Relaxed structures: P63mc ZnO(10-10) on I41/amd GdVO4(110)

2 cells of ZnO(10-10) on 1 of GdVO4(110), with [1-213] along [1-1-1]; the film is strained by −2.3% and −2.7% in the plane and +2.9% along its normal. The learned potential PET-MAD placed the film on the substrate, for up to three pairs of terminations. DFT then relaxed up to 6 Å on each side of the interface, with the rest of the substrate held and the rest of the film rigid, and the same atoms of each slab alone.

The strained slab of P63mc ZnO(10-10) alone (32 O and 32 Zn atoms), relaxed in r2SCAN+rVV10:
64
Lattice="5.9665 0 0 -2.6229 5.3591 0 0 0 34.56" pbc="T T F"
O 0.52 0.081 6.688
O 2.194 2.76 6.689
Zn 3.724 1.806 7.03
Zn -0.572 4.487 7.03
Zn 0.9 1.706 7.607
Zn 2.572 4.385 7.608
O 3.543 0.057 7.752
O -0.751 2.738 7.752
Zn 3.038 0.367 9.643
O 1.381 1.402 9.554
Zn -1.256 3.046 9.643
O 3.053 4.081 9.556
Zn 0.082 0.35 10.563
O 4.377 1.394 10.605
Zn 1.753 3.029 10.563
O 0.082 4.073 10.605
O 0.544 0.06 12.45
O 2.216 2.739 12.45
Zn 3.883 1.695 12.46
Zn -0.412 4.374 12.46
O 3.526 0.059 13.469
Zn 0.901 1.697 13.459
O -0.769 2.738 13.469
Zn 2.572 4.376 13.459
Zn 3.047 0.355 15.34
O 1.38 1.4 15.331
Zn -1.248 3.034 15.34
O 3.052 4.079 15.331
Zn 0.065 0.357 16.34
O 4.362 1.399 16.349
Zn 1.736 3.036 16.34
O 0.067 4.078 16.349
O 0.544 0.06 18.211
Zn 3.883 1.695 18.221
O 2.216 2.739 18.211
Zn -0.412 4.374 18.221
O 3.526 0.059 19.23
Zn 0.901 1.697 19.22
O -0.769 2.738 19.23
Zn 2.572 4.376 19.22
Zn 3.047 0.355 21.101
O 1.38 1.4 21.092
Zn -1.248 3.034 21.101
O 3.052 4.079 21.092
Zn 0.065 0.357 22.101
O 4.362 1.399 22.11
Zn 1.736 3.036 22.101
O 0.067 4.078 22.11
O 0.559 0.055 23.956
Zn 3.901 1.689 23.998
O 2.231 2.735 23.956
Zn -0.394 4.369 23.998
Zn 0.892 1.707 24.918
Zn 2.564 4.387 24.918
O 3.529 0.061 25.005
O -0.766 2.741 25.005
O 1.396 1.398 26.809
O 3.068 4.077 26.809
Zn 3.046 0.366 26.953
Zn -1.248 3.046 26.953
Zn -0.097 0.467 27.531
Zn 1.575 3.147 27.531
O 4.339 1.421 27.872
O 0.044 4.101 27.872
